Relaxed point defects in Cu4Al4Si7Se10S8 (P1)

Each is one defect in a periodic cell, named by the atoms that it adds and removes. Nearby atoms may have rearranged, and its site needn't be the most stable one. Unless it was free, the lattice is the bulk crystal's, which may come from another functional.

One interstitial Se atom (Al8Cu8S16Se21Si14, charge +2), loosely relaxed in r2SCAN:
67
Lattice="7.5808 7.5804 -0.0076 -7.5822 7.5819 0.0017 1.8863 -1.8992 12.9852" pbc="T T T"
Se 2.34 2.49 0.039
Se -0.169 11.34 0.044
Se -0.033 3.737 0.093
Si -0.156 1.803 1.449
Si 0.032 5.706 1.445
Si -0.002 9.518 1.432
Si -0.044 13.162 1.423
Se 1.88 1.891 2.646
Se -5.657 5.661 2.598
Se -1.923 5.656 2.604
Se 1.976 5.704 2.613
Se -1.998 9.457 2.593
Se 1.983 9.481 2.584
Se 5.5 9.476 2.628
Se 5.628 5.66 2.662
Cu -1.869 3.783 4.123
Al 1.823 3.875 4.126
Cu -5.72 7.5 4.134
Al -1.8 7.581 4.062
Cu 1.851 7.619 4.109
Al 5.726 7.568 4.088
Cu -1.848 11.325 4.119
Al 1.815 11.354 4.071
S -3.837 3.866 5.31
S 3.752 3.851 5.311
S -3.735 7.513 5.294
S 3.812 7.513 5.317
S 0.003 0.12 5.395
S -0.011 3.75 5.423
S -0.004 7.638 5.429
S 0.01 11.305 5.429
Si -3.79 5.69 6.433
Si 3.789 5.684 6.442
Si 0.008 9.475 6.535
Si 0.005 1.928 6.554
S -1.955 5.646 7.549
S 5.626 5.663 7.533
S -5.596 5.719 7.587
S 1.961 5.702 7.558
S -1.833 9.509 7.645
S -1.815 1.923 7.679
S 1.825 1.901 7.695
S 1.832 9.454 7.67
Cu -1.836 7.519 8.785
Cu 5.68 7.516 8.844
Al 1.831 -0.029 8.898
Al -1.9 3.838 8.912
Al 5.671 3.847 8.884
Cu 1.91 3.863 8.897
Al 1.945 7.527 8.891
Cu 1.923 11.424 8.858
Se -3.709 7.587 10.296
Se 0.01 7.666 10.321
Se 0.001 11.328 10.317
Se -0.021 0.044 10.38
Se 3.799 3.676 10.386
Se -0.011 3.774 10.404
Se 3.818 7.688 10.372
Se 3.801 11.185 10.39
Si -3.834 5.579 11.516
Si 0.028 5.749 11.533
Si 3.835 5.691 11.514
Si 7.501 5.652 11.554
Se 5.656 5.771 12.901
Se -1.938 5.888 12.896
Si 1.933 5.695 12.97
Si 1.836 13.16 12.968

One interstitial Se atom (Al8Cu8S16Se21Si14, charge -2), loosely relaxed in r2SCAN:
67
Lattice="7.5808 7.5804 -0.0076 -7.5822 7.5819 0.0017 1.8863 -1.8992 12.9852" pbc="T T T"
Se -0.55 3.637 0.107
Se 2.546 5.132 0.075
Se -0.124 11.322 0.052
Si 0.47 5.48 1.21
Si -0.086 1.88 1.434
Si -0.023 9.443 1.397
Si -0.038 13.194 1.384
Se 1.935 1.958 2.575
Se 5.616 5.643 2.617
Se -5.689 5.694 2.628
Se -1.755 5.672 2.58
Se -1.98 9.455 2.609
Se 1.972 9.496 2.576
Se 5.588 9.413 2.708
Se 1.797 5.734 3.111
Al -1.803 7.501 4.014
Cu -1.867 3.835 4.073
Al 5.758 7.514 4.094
Cu -5.739 7.64 4.081
Cu -1.857 11.335 4.115
Al 1.811 11.366 4.056
Al 1.786 3.719 4.215
Cu 1.838 7.813 4.253
S -3.838 3.848 5.282
S -3.75 7.493 5.269
S 3.851 7.521 5.325
S -0.002 0.018 5.436
S 3.771 3.806 5.37
S 0.013 11.314 5.426
S -0.067 3.644 5.477
S -0.058 7.699 5.473
Si -3.795 5.674 6.4
Si 3.777 5.677 6.424
Si -0.061 1.834 6.569
Si 0.003 9.5 6.573
S 1.897 5.8 7.416
S 5.639 5.713 7.466
S 1.805 1.868 7.612
S -1.991 5.649 7.553
S -5.585 5.704 7.56
S -1.872 1.897 7.711
S -1.796 9.532 7.705
S 1.82 9.475 7.714
Cu 1.74 3.927 8.649
Al 5.686 3.922 8.831
Al 1.985 -0.036 8.869
Al -1.939 3.834 8.921
Cu -1.933 7.517 8.856
Al 1.987 7.508 8.933
Cu 5.567 7.505 8.877
Cu 1.893 11.443 8.91
Se 3.686 3.711 9.973
Se 0.041 0.047 10.187
Se 0.001 3.76 10.311
Se 0 7.585 10.296
Se 3.77 7.498 10.412
Se -3.771 7.721 10.405
Se 3.781 11.266 10.422
Se -0.056 11.4 10.377
Si 7.574 5.799 11.543
Si -3.72 5.707 11.557
Si 0.006 5.685 11.57
Si 4.002 5.163 11.806
Se 5.813 6.321 12.83
Se -1.864 5.779 12.917
Si 1.969 5.584 12.968
Si -5.664 5.652 12.965

One interstitial Se atom (Al8Cu8S16Se21Si14, charge -4), loosely relaxed in r2SCAN:
67
Lattice="7.5808 7.5804 -0.0076 -7.5822 7.5819 0.0017 1.8863 -1.8992 12.9852" pbc="T T T"
Se -0.761 3.945 0.126
Si 0.157 0.349 0.174
Se 2.817 3.234 0.184
Si 0.164 9.626 1.307
Si -0.201 5.75 1.427
Si 0.127 13.392 1.39
Si -0.099 2.285 1.653
Se -1.824 9.688 2.362
Se 5.716 5.745 2.541
Se 1.727 5.52 2.63
Se 2.049 9.397 2.607
Se 5.354 9.53 2.644
Se 1.959 13.192 2.737
Se -2.073 5.842 2.762
Se -4.663 8.915 3.021
Al 1.535 3.178 3.395
Al 5.643 7.632 4.014
Al -2.341 7.932 3.952
Cu -1.92 3.833 4.143
Cu 1.667 7.475 4.087
Al 1.82 11.257 4.095
Cu -1.845 11.441 4.064
Cu -5.85 7.399 4.356
S 3.73 3.882 5.147
S 0.099 3.54 5.221
S 3.73 7.456 5.251
S -0.313 7.738 5.251
S 7.413 7.536 5.431
S 0.001 11.289 5.414
S 3.721 11.313 5.362
S -3.873 7.343 5.609
Si 3.781 5.584 6.329
Si -0.027 1.83 6.473
Si -0.073 9.43 6.485
Si -3.791 5.501 6.585
S 1.952 5.654 7.485
S 1.787 1.772 7.62
S -1.899 5.447 7.562
S 5.561 5.63 7.574
S 1.75 9.35 7.618
S 1.916 13.101 7.62
S -1.802 1.878 7.666
S -1.819 9.51 7.712
Cu -1.788 7.384 8.728
Cu 1.983 3.782 8.78
Cu 5.664 7.5 8.844
Al 1.885 -0.169 8.855
Al 1.895 7.448 8.865
Cu 2.001 11.236 8.92
Al -1.992 3.72 9.04
Al 5.702 3.847 8.955
Se -3.736 7.711 10.08
Se 0.009 0.039 10.312
Se 0.101 3.78 10.264
Se -0.008 7.613 10.316
Se 3.806 3.607 10.378
Se 3.773 7.649 10.36
Se 3.805 11.042 10.393
Se 0.043 11.39 10.412
Si 3.861 5.625 11.498
Si 0.003 5.676 11.547
Si 7.674 5.762 11.646
Si -3.482 7.029 12.3
Se -1.879 5.376 12.761
Si 1.95 5.725 12.941
Se 5.712 5.82 12.889
Se 2.069 9.638 12.97

One interstitial Se atom (Al8Cu8S16Se21Si14, charge +1, atomic moments summing to 0.7 μB), loosely relaxed in r2SCAN:
67
Lattice="7.5808 7.5804 -0.0076 -7.5822 7.5819 0.0017 1.8863 -1.8992 12.9852" pbc="T T T"
Se 2.514 2.634 0.01
Se -0.143 11.352 0.049
Se 0.077 3.747 0.101
Si 0.049 5.698 1.443
Si 0 9.513 1.421
Si -0.021 13.198 1.406
Si 0.005 1.833 1.483
Se -5.668 5.673 2.635
Se -1.912 5.65 2.6
Se 5.643 5.672 2.642
Se -1.989 9.451 2.593
Se 1.984 9.474 2.578
Se 5.577 9.473 2.592
Se 1.952 5.683 2.673
Se 1.891 1.817 2.839
Cu -1.855 3.761 4.108
Al -1.82 7.568 4.064
Cu 1.843 7.623 4.117
Al 5.724 7.582 4.074
Cu -1.867 11.336 4.101
Al 1.817 11.343 4.064
Al 1.791 3.817 4.167
Cu -5.781 7.454 4.246
S -3.828 3.825 5.283
S 3.75 3.852 5.323
S -3.747 7.476 5.311
S 3.81 7.515 5.316
S -0.017 7.635 5.427
S -0.002 11.287 5.402
S -0.044 3.752 5.47
S 7.501 7.647 5.473
Si -3.793 5.641 6.42
Si 3.792 5.684 6.442
Si 0.003 9.474 6.531
Si -0.05 1.914 6.565
S -5.645 5.647 7.493
S -1.963 5.616 7.529
S 1.963 5.699 7.556
S 5.615 5.654 7.554
S -1.827 9.514 7.647
S -1.86 1.926 7.711
S 1.782 1.878 7.67
S 1.837 9.459 7.652
Al 1.804 -0.103 8.802
Cu -1.845 7.505 8.752
Al -1.921 3.846 8.935
Cu 1.905 3.845 8.879
Al 5.673 3.841 8.905
Al 1.937 7.534 8.875
Cu 5.655 7.512 8.855
Cu 1.929 11.42 8.861
Se -3.799 7.609 10.133
Se -0.015 0.028 10.339
Se 0.004 7.651 10.289
Se 0.01 11.335 10.335
Se 3.787 3.683 10.387
Se -0.009 3.781 10.401
Se 3.794 7.695 10.375
Se 3.792 11.258 10.418
Si -3.828 5.72 11.48
Si 3.855 5.695 11.519
Si 0.017 5.755 11.54
Si 7.512 5.675 11.566
Se 5.668 5.788 12.923
Se -1.942 5.984 12.878
Si 1.944 5.69 12.961
Si 1.879 13.223 12.965

One interstitial Se atom (Al8Cu8S16Se21Si14, charge -1, atomic moments summing to 0.7 μB), relaxed in r2SCAN:
67
Lattice="7.5808 7.5804 -0.0076 -7.5822 7.5819 0.0017 1.8863 -1.8992 12.9852" pbc="T T T"
Se 2.483 5.177 0.014
Se -0.559 3.635 0.072
Se -0.146 11.328 0.053
Si 0.272 5.518 1.213
Si -0.086 1.882 1.43
Si -0.048 9.473 1.42
Si -0.025 13.191 1.394
Se 1.944 1.948 2.547
Se 5.635 5.649 2.633
Se -5.673 5.689 2.628
Se -1.787 5.661 2.585
Se -2.001 9.455 2.63
Se 1.956 9.488 2.579
Se 5.59 9.422 2.707
Se 1.86 5.736 2.909
Al -1.792 7.51 4.03
Al 1.806 3.736 4.143
Cu -1.847 3.818 4.089
Al 5.767 7.524 4.104
Cu -5.735 7.639 4.073
Cu -1.841 11.337 4.123
Al 1.816 11.364 4.059
Cu 1.838 7.738 4.21
S -3.828 3.838 5.278
S 3.764 3.817 5.331
S -3.744 7.479 5.26
S 3.841 7.501 5.322
S 0.012 0.031 5.441
S 0.021 11.297 5.437
S -0.021 3.677 5.457
S -0.033 7.662 5.472
Si -3.789 5.662 6.4
Si 3.782 5.663 6.427
Si -0.024 1.857 6.557
Si 0.013 9.479 6.573
S -1.981 5.642 7.546
S -5.588 5.685 7.549
S 5.624 5.673 7.504
S 1.932 5.751 7.481
S 1.832 1.858 7.627
S -1.844 1.905 7.693
S -1.808 9.517 7.69
S 1.824 9.456 7.725
Cu 1.789 3.879 8.723
Cu -1.93 7.512 8.844
Al 1.975 -0.064 8.865
Al -1.936 3.834 8.917
Al 5.693 3.878 8.87
Al 1.974 7.497 8.946
Cu 5.585 7.51 8.859
Cu 1.893 11.436 8.911
Se 3.707 3.701 10.131
Se 0.033 0.041 10.195
Se -0.007 3.767 10.328
Se -0.009 7.609 10.297
Se 3.794 7.53 10.422
Se -3.769 7.696 10.391
Se 3.784 11.255 10.418
Se -0.047 11.384 10.399
Si -3.734 5.694 11.553
Si -0.02 5.709 11.56
Si 7.572 5.792 11.551
Si 3.965 5.393 11.779
Se -1.881 5.794 12.911
Se 5.827 6.333 12.883
Si 1.919 5.64 12.972
Si 1.913 13.226 12.966

One interstitial Se atom (Al8Cu8S16Se21Si14, charge -3, atomic moments summing to 0.7 μB), loosely relaxed in r2SCAN:
67
Lattice="7.5808 7.5804 -0.0076 -7.5822 7.5819 0.0017 1.8863 -1.8992 12.9852" pbc="T T T"
Se -0.774 3.935 0.013
Se 0.015 11.467 0.04
Si 0.076 0.31 0.211
Se 2.857 3.061 0.254
Si -0.169 5.704 1.349
Si 0.079 9.571 1.387
Si 0.064 13.349 1.412
Si -0.313 2.287 1.621
Se -1.894 9.543 2.54
Se 1.745 5.501 2.587
Se 5.692 5.696 2.607
Se 2.036 9.397 2.583
Se 5.224 9.489 2.641
Se -2.013 5.743 2.729
Se 1.962 13.189 2.675
Se -4.852 9.118 2.812
Al 1.252 3.23 3.325
Al 5.644 7.618 4.028
Cu -1.94 3.758 4.15
Cu 1.801 7.459 4.053
Al -1.909 7.691 4.067
Al 1.816 11.267 4.07
Cu -1.869 11.389 4.138
Cu -5.754 7.451 4.227
S 3.715 3.881 5.202
S 0.05 3.589 5.265
S 3.766 7.454 5.288
S 3.706 11.4 5.344
S -3.77 7.475 5.421
S -0.068 7.646 5.393
S 7.488 7.602 5.357
S 0.021 11.262 5.425
Si 3.813 5.573 6.363
Si -0.016 1.847 6.488
Si -3.79 5.633 6.492
Si 0.002 9.441 6.545
S -1.943 5.533 7.539
S 2.003 5.674 7.542
S 1.815 1.796 7.623
S -5.645 5.648 7.556
S 5.607 5.653 7.586
S -1.797 1.889 7.66
S 1.803 9.403 7.681
S -1.791 9.507 7.705
Cu 2.003 3.776 8.797
Cu -1.815 7.431 8.752
Al 1.887 -0.117 8.891
Al 5.715 3.859 8.945
Al 1.922 7.476 8.906
Cu 5.659 7.522 8.852
Cu 2.018 11.373 8.872
Al -2.041 3.762 9
Se 0.066 3.8 10.205
Se -3.733 7.723 10.171
Se -0.001 0.053 10.329
Se -0.014 7.618 10.333
Se 3.823 3.621 10.401
Se 3.792 7.688 10.396
Se 3.779 11.101 10.391
Se 0.07 11.409 10.367
Si -0.017 5.659 11.527
Si 3.854 5.654 11.501
Si 7.659 5.752 11.627
Si -3.528 6.846 12.316
Se -1.883 5.257 12.771
Si 1.921 5.721 12.929
Se 5.711 5.782 12.884

One interstitial Se atom (Al8Cu8S16Se21Si14, charge -5, atomic moments summing to 0.4 μB), loosely relaxed in r2SCAN:
67
Lattice="7.5808 7.5804 -0.0076 -7.5822 7.5819 0.0017 1.8863 -1.8992 12.9852" pbc="T T T"
Si 0.178 0.326 0.119
Se -0.888 3.993 0.145
Se 2.53 3.203 0.225
Si 0.16 9.629 1.296
Si -0.248 5.774 1.415
Si 0.13 13.398 1.374
Si 0.079 2.348 1.541
Se -1.822 9.69 2.371
Se 5.729 5.747 2.549
Se 1.695 5.545 2.616
Se 2.065 9.399 2.579
Se 5.436 9.524 2.623
Se -5.63 5.632 2.752
Se -2.079 5.86 2.808
Se -4.668 8.946 3.075
Al 1.539 3.216 3.447
Al 5.662 7.662 3.988
Al -2.319 7.943 3.976
Cu -1.919 3.802 4.139
Cu 1.688 7.497 4.078
Al 1.823 11.259 4.07
Cu -1.839 11.426 4.07
Cu -5.821 7.402 4.393
S 3.724 3.886 5.145
S 3.743 7.448 5.232
S 0.084 3.54 5.254
S -0.291 7.753 5.256
S 3.718 11.33 5.35
S 7.416 7.528 5.438
S 0.011 11.288 5.411
S -3.856 7.358 5.633
Si 3.781 5.591 6.329
Si -0.029 1.814 6.482
Si -0.053 9.441 6.498
Si -3.788 5.505 6.589
S -1.887 5.442 7.547
S 1.946 5.655 7.468
S 1.782 1.753 7.63
S 5.572 5.622 7.558
S 1.768 9.348 7.624
S 1.923 13.097 7.627
S -1.802 1.857 7.67
S -1.798 9.515 7.725
Cu 1.985 3.777 8.739
Cu -1.771 7.382 8.709
Al 1.882 -0.184 8.886
Al 1.908 7.435 8.874
Cu 5.676 7.478 8.861
Cu 2.003 11.232 8.928
Al -1.986 3.714 9.028
Al 5.71 3.86 8.98
Se -3.709 7.68 10.062
Se 0.1 3.779 10.223
Se 0.017 -0.004 10.342
Se 0.003 7.594 10.311
Se 3.781 3.614 10.353
Se 3.772 7.619 10.356
Se 3.825 11.091 10.396
Se 0.055 11.394 10.404
Si 3.789 5.609 11.519
Si 0.027 5.652 11.547
Si 7.685 5.736 11.729
Si -3.527 6.945 12.274
Se -1.836 5.47 12.792
Se 5.648 5.766 12.835
Si 1.926 5.734 12.923
Se 2.069 9.633 12.958

One interstitial S atom (Al8Cu8S17Se20Si14, charge +2), loosely relaxed in r2SCAN:
67
Lattice="7.5808 7.5804 -0.0076 -7.5822 7.5819 0.0017 1.8863 -1.8992 12.9852" pbc="T T T"
S 2.253 2.459 0.075
Se 0.034 3.694 0.065
Se -0.162 11.33 0.051
Si -0.152 1.782 1.437
Si 0.058 5.69 1.425
Si 0 9.494 1.42
Si -0.041 13.163 1.411
Se 1.891 1.878 2.61
Se -1.9 5.64 2.583
Se 1.99 5.703 2.607
Se -1.986 9.45 2.596
Se 1.978 9.484 2.585
Se 5.504 9.473 2.618
Se 1.921 13.23 2.589
Se 5.639 5.657 2.659
Cu -1.864 3.777 4.118
Al 1.833 3.867 4.11
Cu -5.718 7.497 4.127
Al -1.793 7.566 4.055
Cu 1.854 7.618 4.107
Al 5.724 7.567 4.082
Cu -1.847 11.324 4.119
Al 1.823 11.352 4.081
S 3.753 3.845 5.311
S -3.826 3.867 5.317
S -3.73 7.511 5.285
S 3.814 7.514 5.318
S 0.007 0.129 5.383
S -0.002 3.753 5.412
S -0.001 7.633 5.427
S 0.01 11.303 5.43
Si -3.787 5.694 6.437
Si 3.788 5.683 6.44
Si 0.006 9.472 6.535
Si 0.009 1.934 6.552
S 5.624 5.663 7.533
S -5.593 5.73 7.589
S -1.96 5.66 7.568
S 1.959 5.704 7.555
S -1.838 9.513 7.644
S -1.811 1.931 7.676
S 1.827 1.906 7.696
S 1.834 9.461 7.66
Cu -1.861 7.536 8.814
Cu 5.68 7.522 8.839
Al 1.843 -0.021 8.91
Al -1.897 3.843 8.923
Al 5.666 3.849 8.886
Cu 1.898 3.868 8.903
Al 1.94 7.534 8.882
Cu 1.927 11.428 8.856
Se -3.724 7.621 10.347
Se 0.012 7.665 10.32
Se 0.001 11.322 10.309
Se -0.021 0.039 10.377
Se 3.789 3.682 10.387
Se -0.015 3.791 10.425
Se 3.812 7.692 10.359
Se 3.802 11.206 10.397
Si -3.837 5.6 11.536
Si 7.477 5.645 11.548
Si 3.855 5.698 11.511
Si -0.009 5.765 11.561
Si 1.936 5.678 12.948
Se 5.656 5.775 12.928
Se -1.975 5.921 12.931
Si 1.816 13.154 12.954

One interstitial S atom (Al8Cu8S17Se20Si14, charge -2), loosely relaxed in r2SCAN:
67
Lattice="7.5808 7.5804 -0.0076 -7.5822 7.5819 0.0017 1.8863 -1.8992 12.9852" pbc="T T T"
Se -0.135 11.333 0.049
Se -0.461 3.646 0.103
S 2.429 5.342 0.102
Si 0.501 5.524 1.189
Si -0.069 1.88 1.437
Si -0.039 9.46 1.398
Si -0.04 13.197 1.389
Se 1.942 1.931 2.591
Se 5.61 5.646 2.616
Se -5.687 5.689 2.628
Se -1.751 5.672 2.573
Se -1.989 9.456 2.619
Se 1.959 9.481 2.573
Se 5.594 9.421 2.697
Se 1.83 5.689 3.091
Al -1.806 7.491 4.01
Cu -1.863 3.84 4.068
Al 5.753 7.52 4.088
Cu -5.739 7.62 4.099
Cu -1.859 11.339 4.117
Al 1.811 11.357 4.051
Al 1.785 3.695 4.225
Cu 1.835 7.772 4.231
S -3.836 3.842 5.275
S -3.747 7.487 5.275
S 3.846 7.515 5.322
S -0.011 0.013 5.439
S 3.774 3.801 5.375
S 0.014 11.309 5.422
S -0.069 3.638 5.481
S -0.056 7.688 5.465
Si -3.793 5.665 6.399
Si 3.778 5.674 6.426
Si -0.062 1.829 6.573
Si 0.005 9.491 6.564
S 1.905 5.785 7.431
S 5.637 5.708 7.475
S 1.809 1.862 7.61
S -1.989 5.641 7.552
S -5.585 5.696 7.557
S -1.872 1.894 7.716
S -1.795 9.529 7.698
S 1.82 9.469 7.705
Cu 1.773 3.91 8.669
Al 5.688 3.915 8.837
Cu -1.931 7.515 8.847
Al 1.988 -0.043 8.863
Al -1.937 3.831 8.925
Al 1.987 7.508 8.931
Cu 5.568 7.504 8.881
Cu 1.9 11.436 8.903
Se 3.709 3.689 10.018
Se 0.047 0.048 10.181
Se 0.006 3.767 10.312
Se -0.005 7.596 10.288
Se 3.768 7.51 10.409
Se -3.765 7.711 10.398
Se 3.78 11.255 10.422
Se -0.043 11.401 10.371
Si 7.577 5.8 11.536
Si -3.725 5.7 11.551
Si -0.018 5.699 11.563
Si 3.969 5.186 11.828
Se 5.819 6.307 12.825
Se -1.879 5.786 12.918
Si 1.927 5.619 12.965
Si -5.664 5.65 12.964

One interstitial S atom (Al8Cu8S17Se20Si14, charge -4), relaxed in r2SCAN:
67
Lattice="7.5808 7.5804 -0.0076 -7.5822 7.5819 0.0017 1.8863 -1.8992 12.9852" pbc="T T T"
Se -0.282 3.717 0.118
Si 0.025 7.538 0.1
Si -0.045 15.039 0.051
Se -0.043 11.128 0.366
Si -0.163 1.833 1.452
Si 0.03 5.583 1.458
Si -0.013 13.093 1.495
Al 3.058 3.616 1.81
Si -0.114 9.202 1.919
Se 1.724 1.783 2.637
Se -1.897 5.766 2.704
Se 2.211 9.432 2.659
Se 5.473 9.503 2.676
Se -2.583 9.803 2.659
Se 5.673 5.743 2.755
Se 1.901 13.254 2.756
Se 1.797 5.491 2.863
Al -1.726 7.903 3.831
Al 1.901 11.269 4.092
Cu -1.784 3.802 4.22
Cu 1.951 7.606 4.183
Al 5.757 7.654 4.161
Cu -5.729 7.571 4.271
Cu -1.877 11.432 4.294
S -3.683 7.533 5.284
S -3.793 3.885 5.371
S 3.752 3.901 5.438
S 3.871 7.521 5.42
S -0.036 7.695 5.403
S 0.063 11.277 5.444
S -0.041 0.1 5.534
S 0.051 3.704 5.498
Si -3.761 5.747 6.423
Si 3.845 5.633 6.48
Si -0.053 2.001 6.577
Si 0.015 9.462 6.566
S -5.589 5.73 7.571
S -1.977 5.693 7.614
S 1.975 5.757 7.588
S 5.648 5.71 7.679
S -1.802 9.496 7.718
S -1.855 1.905 7.814
S 1.772 1.865 7.773
S 1.813 9.437 7.753
Al 1.904 -0.063 8.949
Al 5.654 3.849 8.924
Al -1.932 3.862 8.938
Cu 1.888 3.889 8.873
Cu -1.925 7.538 8.938
Cu 1.903 11.458 8.879
Al 1.891 7.494 8.981
Cu 5.629 7.544 8.993
Se -0.01 11.293 10.345
Se 3.76 3.703 10.37
Se -0.023 3.782 10.369
Se 7.59 7.547 10.398
Se -0.019 7.609 10.419
Se -3.812 7.694 10.446
Se 3.767 11.29 10.424
Se 3.749 7.688 10.472
Si 7.52 5.599 11.611
Si -3.801 5.7 11.614
Si 3.765 5.656 11.6
Si -0.014 5.677 11.663
S 5.614 2.066 12.865
Se 5.649 5.848 12.92
Se -1.932 5.709 12.955

One interstitial S atom (Al8Cu8S17Se20Si14, charge +1, atomic moments summing to 0.7 μB), loosely relaxed in r2SCAN:
67
Lattice="7.5808 7.5804 -0.0076 -7.5822 7.5819 0.0017 1.8863 -1.8992 12.9852" pbc="T T T"
Se -0.161 11.351 0.047
Se 0.037 3.719 0.146
Si -0.018 9.513 1.42
Si -0.01 13.194 1.406
Si -0.022 1.765 1.545
Si 0.037 5.776 1.497
Se -1.929 5.646 2.617
Se -5.655 5.664 2.629
Se 5.648 5.659 2.639
Se 5.546 9.446 2.604
Se -2.004 9.46 2.593
Se 1.974 9.466 2.57
Se 1.949 1.831 2.721
Se 1.962 5.674 2.669
Cu -1.848 3.744 4.119
Al 1.791 3.774 4.138
Al -1.827 7.584 4.063
Cu 1.836 7.622 4.109
Al 5.728 7.554 4.085
Cu -1.853 11.332 4.114
Al 1.818 11.334 4.063
Cu -5.779 7.495 4.176
S -3.826 3.821 5.284
S 3.746 3.851 5.302
S -3.755 7.466 5.29
S 3.804 7.498 5.301
S -0.024 7.635 5.427
S 0.009 11.285 5.416
S -0.055 0.059 5.458
S -0.027 3.727 5.463
Si -3.792 5.641 6.421
Si 3.782 5.674 6.437
Si 0.002 9.468 6.541
Si -0.029 1.891 6.569
S -1.968 5.621 7.539
S -5.635 5.653 7.508
S 1.953 5.701 7.541
S 5.615 5.658 7.538
S -1.847 1.908 7.696
S 1.806 1.85 7.673
S 1.827 9.435 7.671
S -1.825 9.507 7.663
Al 1.872 -0.11 8.849
Cu 1.918 3.844 8.84
Cu -1.847 7.501 8.788
Al -1.907 3.828 8.928
Al 5.679 3.85 8.898
Al 1.922 7.51 8.899
Cu 5.668 7.502 8.858
Cu 1.931 11.412 8.852
Se -3.758 7.612 10.232
Se 0.007 0.018 10.34
Se -0.002 7.606 10.321
Se 0.011 11.323 10.332
Se 0.018 3.74 10.355
Se 3.779 3.71 10.355
Se 3.802 7.708 10.373
Se 3.793 11.248 10.394
Si -3.729 5.678 11.522
Si 3.859 5.707 11.509
Si -0.026 5.68 11.559
Si 7.536 5.665 11.561
Si 1.937 5.7 12.948
Se -1.888 5.814 12.891
Se 5.68 5.783 12.909
S 4.045 1.441 12.973
Si 1.92 13.215 12.952

One interstitial S atom (Al8Cu8S17Se20Si14, charge -1, atomic moments summing to 0.7 μB), relaxed in r2SCAN:
67
Lattice="7.5808 7.5804 -0.0076 -7.5822 7.5819 0.0017 1.8863 -1.8992 12.9852" pbc="T T T"
S 2.332 5.326 0.016
Se -0.502 3.637 0.061
Se -0.154 11.338 0.055
Si 0.307 5.539 1.182
Si -0.075 1.884 1.431
Si -0.061 9.487 1.422
Si -0.025 13.197 1.398
Se 1.949 1.937 2.556
Se -5.671 5.689 2.629
Se -1.768 5.66 2.577
Se 5.636 5.65 2.638
Se -2.007 9.457 2.639
Se 1.949 9.486 2.572
Se 5.593 9.426 2.699
Se 1.888 5.727 2.887
Al -1.791 7.5 4.024
Al 1.81 3.734 4.139
Cu -1.841 3.823 4.083
Al 5.768 7.53 4.102
Cu -5.733 7.63 4.083
Cu -1.841 11.339 4.128
Al 1.819 11.361 4.056
Cu 1.841 7.725 4.197
S -3.824 3.834 5.273
S 3.764 3.817 5.334
S -3.74 7.475 5.263
S 3.841 7.5 5.322
S 0.01 0.032 5.444
S 0.026 11.292 5.435
S -0.016 3.679 5.456
S -0.027 7.654 5.465
Si -3.787 5.657 6.398
Si 3.784 5.662 6.43
Si -0.022 1.859 6.558
Si 0.018 9.473 6.568
S -1.98 5.637 7.545
S -5.587 5.681 7.547
S 1.941 5.745 7.495
S 5.625 5.671 7.509
S 1.833 1.855 7.632
S -1.841 1.903 7.694
S 1.828 9.449 7.719
S -1.806 9.517 7.683
Cu 1.802 3.872 8.74
Cu -1.932 7.511 8.835
Al 1.97 -0.07 8.867
Al -1.934 3.831 8.919
Al 5.697 3.874 8.874
Cu 5.582 7.509 8.863
Cu 1.901 11.43 8.903
Al 1.982 7.499 8.953
Se 0.029 0.037 10.201
Se 3.719 3.683 10.154
Se -0.007 3.772 10.335
Se -0.013 7.616 10.289
Se 3.797 7.527 10.431
Se -3.77 7.69 10.385
Se 3.785 11.249 10.418
Se -0.035 11.376 10.391
Si -3.74 5.69 11.55
Si 7.572 5.781 11.547
Si -0.038 5.721 11.558
Si 3.939 5.376 11.802
Se -1.893 5.798 12.911
Se 5.826 6.273 12.894
Si 1.887 5.668 12.971
Si 1.91 13.227 12.966

One interstitial S atom (Al8Cu8S17Se20Si14, charge -3, atomic moments summing to 0.3 μB), relaxed in r2SCAN:
67
Lattice="7.5808 7.5804 -0.0076 -7.5822 7.5819 0.0017 1.8863 -1.8992 12.9852" pbc="T T T"
Si -0.016 7.564 0.021
S -3.545 11.448 0.042
Se 0.032 11.359 0.124
Se 0.04 3.795 0.174
Al 2.441 3.817 1.327
Si -0.059 1.814 1.487
Si -0.051 5.726 1.543
Si -0.03 9.495 1.466
Si -0.019 13.229 1.453
Se 5.542 9.481 2.643
Se 1.846 1.856 2.661
Se -5.691 5.687 2.736
Se -1.999 5.668 2.73
Se 5.671 5.689 2.714
Se -1.976 9.488 2.699
Se 1.957 9.465 2.66
Se 1.74 5.573 2.878
Al -1.827 7.592 4.144
Al 5.767 7.603 4.134
Al 1.805 11.345 4.143
Cu 1.922 7.643 4.208
Cu -1.838 11.39 4.241
Cu -1.805 3.729 4.255
Cu -5.756 7.551 4.258
S 3.755 3.896 5.302
S -3.84 3.864 5.359
S -3.757 7.526 5.386
S 3.872 7.52 5.386
S -0.049 0.089 5.525
S 0.044 3.692 5.503
S -0.007 7.644 5.498
S 0.026 11.288 5.523
Si 3.851 5.594 6.428
Si -3.805 5.685 6.499
Si -0.061 1.99 6.593
Si -0.005 9.462 6.635
S -5.628 5.714 7.609
S -2.003 5.664 7.636
S 2.002 5.701 7.56
S 5.621 5.682 7.672
S -1.837 9.509 7.748
S 1.777 1.842 7.757
S -1.859 1.903 7.822
S 1.814 9.425 7.76
Cu 1.919 3.858 8.872
Cu -1.949 7.53 8.941
Cu 1.908 11.44 8.909
Al 1.874 -0.059 8.989
Al -1.919 3.838 8.993
Al 5.647 3.862 8.992
Al 1.906 7.45 8.957
Cu 5.641 7.523 8.986
Se -0.013 0.003 10.443
Se 3.744 3.712 10.441
Se 0.018 3.786 10.388
Se -0.011 7.591 10.37
Se -0.002 11.333 10.375
Se 3.766 11.291 10.442
Se -3.825 7.685 10.453
Se 3.747 7.67 10.457
Si -3.796 5.696 11.647
Si 3.778 5.684 11.65
Si 7.518 5.642 11.665
Si -0.049 5.695 11.665
Se -1.928 5.7 12.949
Se 5.636 5.827 12.95
Si 1.859 13.21 12.969
